Relaxed structures from a DFT study of H at the Σ9 (221)[1-10] symmetric tilt grain boundary in bcc Mo

They can include metastable forms and reference structures, such as a clean host or a free molecule. Learned potentials proposed many of the starting structures, and made any amorphous part.

A bicrystal and its third vector (HMo144), relaxed in r2SCAN:
145
Lattice="6.6838 6.6838 -0.002 -6.6838 6.6838 -0.0045 0.0047 -0.0125 25.7262" pbc="T T T"
Mo -2.229 5.872 0.524
Mo 2.227 5.872 0.522
Mo -2.229 11.039 0.547
Mo 0 12.555 0.522
Mo -0.002 4.355 0.553
Mo 2.228 11.039 0.551
Mo -2.229 2.846 0.969
Mo 2.227 2.847 0.967
Mo -0.001 9.531 0.966
Mo -0.001 1.432 1.784
Mo -2.229 8.116 1.778
Mo 2.227 8.115 1.783
Mo -4.456 6.607 2.28
Mo 0 6.607 2.281
Mo 4.455 6.604 2.281
Mo -2.229 5.035 2.834
Mo 2.227 5.032 2.83
Mo 0 11.716 2.83
Mo -2.228 10.273 3.246
Mo -0.001 3.589 3.253
Mo 2.228 10.273 3.251
Mo -4.457 8.79 3.802
Mo -0.001 8.79 3.806
Mo 4.455 8.792 3.805
Mo -0.001 0.638 4.369
Mo -2.229 7.321 4.362
Mo 2.228 7.322 4.367
Mo -4.457 5.818 4.879
Mo 0 5.818 4.879
Mo 4.455 5.819 4.873
Mo -2.228 4.332 5.393
Mo 2.227 4.331 5.39
Mo 0 11.015 5.39
Mo -0.003 2.845 5.92
Mo -2.229 9.525 5.913
Mo 2.229 9.528 5.917
Mo -4.457 8.046 6.435
Mo -0.001 8.046 6.439
Mo 4.456 8.046 6.438
Mo -2.229 6.553 6.979
Mo 2.228 6.555 6.975
Mo -0.001 13.239 6.975
Mo -4.456 5.074 7.503
Mo -0.001 5.074 7.503
Mo 4.456 5.07 7.5
Mo -2.23 3.584 8.018
Mo 2.223 3.577 8.008
Mo 0.004 10.261 8.007
Mo 0 2.105 8.538
Mo -2.229 8.78 8.522
Mo 2.227 8.789 8.535
Mo -4.459 7.288 9.078
Mo 0.002 7.287 9.08
Mo 4.455 7.304 9.072
Mo -2.229 5.817 9.6
Mo 2.225 5.816 9.589
Mo 0.004 12.499 9.589
Mo -2.232 11.016 10.09
Mo 0.002 4.336 10.164
Mo 2.222 11.022 10.168
Mo 2.225 2.846 10.642
Mo -2.228 2.861 10.641
Mo 0.002 9.521 10.634
Mo -2.229 8.103 11.043
Mo 0.004 1.429 11.061
Mo 2.223 8.117 11.058
Mo 4.452 6.561 11.724
Mo -4.459 6.472 11.784
Mo 0.009 6.471 11.78
H 4.645 4.687 12.123
Mo -2.226 5.012 12.084
Mo 2.24 5.013 12.071
Mo -0.026 11.672 12.078
Mo -0.001 0.782 13.392
Mo -2.223 2.31 13.419
Mo 2.232 2.308 13.419
Mo -2.222 7.48 13.38
Mo 2.238 7.471 13.391
Mo 0.009 8.988 13.427
Mo 0.008 3.819 13.829
Mo 2.231 10.506 13.822
Mo -2.223 10.499 13.917
Mo -2.222 5.231 14.655
Mo 2.229 5.228 14.663
Mo 0.022 11.915 14.671
Mo -4.448 6.739 15.146
Mo 0.007 6.737 15.148
Mo 4.464 6.743 15.151
Mo 0.008 1.626 15.703
Mo -2.221 8.302 15.706
Mo 2.235 8.309 15.703
Mo -2.221 3.072 16.121
Mo 2.227 3.066 16.13
Mo 0.016 9.75 16.129
Mo -4.445 4.551 16.684
Mo 0.006 4.552 16.681
Mo 4.464 4.551 16.682
Mo -2.22 6.018 17.243
Mo 2.235 6.02 17.241
Mo 0.009 12.705 17.243
Mo -4.449 7.523 17.746
Mo 4.464 7.523 17.749
Mo 0.009 7.523 17.751
Mo 0.006 2.327 18.264
Mo -2.22 9.01 18.26
Mo 2.237 9.01 18.263
Mo -2.22 3.813 18.793
Mo 2.235 3.813 18.792
Mo 0.009 10.498 18.792
Mo -4.447 5.294 19.315
Mo 0.007 5.295 19.315
Mo 4.463 5.295 19.313
Mo -2.22 6.787 19.846
Mo 0.007 0.104 19.853
Mo 2.237 6.787 19.851
Mo -4.448 8.267 20.368
Mo 0.008 8.267 20.372
Mo 4.464 8.268 20.372
Mo 0.007 3.079 20.889
Mo -2.22 9.762 20.884
Mo 2.236 9.762 20.888
Mo -2.22 4.553 21.406
Mo 2.235 4.554 21.404
Mo 0.008 11.238 21.404
Mo -4.448 6.051 21.956
Mo 0.008 6.051 21.956
Mo 4.464 6.051 21.954
Mo 0.008 0.842 22.467
Mo -2.22 7.526 22.461
Mo 2.236 7.526 22.465
Mo -2.22 2.323 23.033
Mo 2.236 2.322 23.031
Mo 0.008 9.006 23.031
Mo 0.009 3.805 23.514
Mo -2.22 10.488 23.507
Mo 2.236 10.489 23.512
Mo -2.22 5.23 23.921
Mo 2.237 5.229 23.919
Mo 0.007 11.912 23.919
Mo -4.448 6.853 24.638
Mo 0.008 6.853 24.642
Mo 4.464 6.852 24.644
Mo 0.008 1.641 24.941
Mo -2.22 8.324 24.934
Mo 2.237 8.325 24.939

A bicrystal and its third vector (HMo48), relaxed in r2SCAN:
49
Lattice="4.4559 0 0.0026 2.2279 6.6838 -0.0083 0.015 -0.0369 25.7732" pbc="T T T"
Mo 2.226 5.875 0.518
Mo 4.454 4.353 0.552
Mo 2.227 2.849 0.971
Mo 4.455 1.43 1.78
Mo 4.455 6.6 2.278
Mo 2.227 5.031 2.826
Mo 4.455 3.588 3.249
Mo 2.227 2.105 3.802
Mo 4.455 0.636 4.365
Mo 4.455 5.819 4.873
Mo 2.227 4.333 5.39
Mo 4.454 2.843 5.916
Mo 2.227 1.363 6.437
Mo 2.226 6.558 6.975
Mo 4.456 5.073 7.506
Mo 2.226 3.584 8.003
Mo 4.454 2.103 8.536
Mo 2.227 0.62 9.076
Mo 2.229 5.826 9.594
Mo 4.448 4.342 10.11
Mo 2.229 2.845 10.632
Mo 4.456 1.431 11.074
Mo 4.458 6.536 11.75
Mo 2.217 4.982 12.1
H 4.671 4.669 12.155
Mo 4.474 0.749 13.413
Mo 2.25 2.274 13.457
Mo 4.481 3.788 13.958
Mo 2.264 5.196 14.719
Mo 2.257 0.028 15.184
Mo 4.484 1.577 15.744
Mo 2.256 3.021 16.174
Mo 4.488 4.507 16.725
Mo 2.258 5.977 17.287
Mo 2.258 0.794 17.796
Mo 4.485 2.282 18.306
Mo 2.258 3.768 18.839
Mo 4.486 5.248 19.359
Mo 4.486 0.056 19.899
Mo 2.257 1.535 20.418
Mo 4.486 3.03 20.933
Mo 2.257 4.506 21.451
Mo 4.486 6.002 22.002
Mo 4.485 0.793 22.512
Mo 2.257 2.274 23.08
Mo 4.485 3.756 23.555
Mo 2.258 5.18 23.964
Mo 2.256 0.119 24.694
Mo 4.485 1.597 24.984
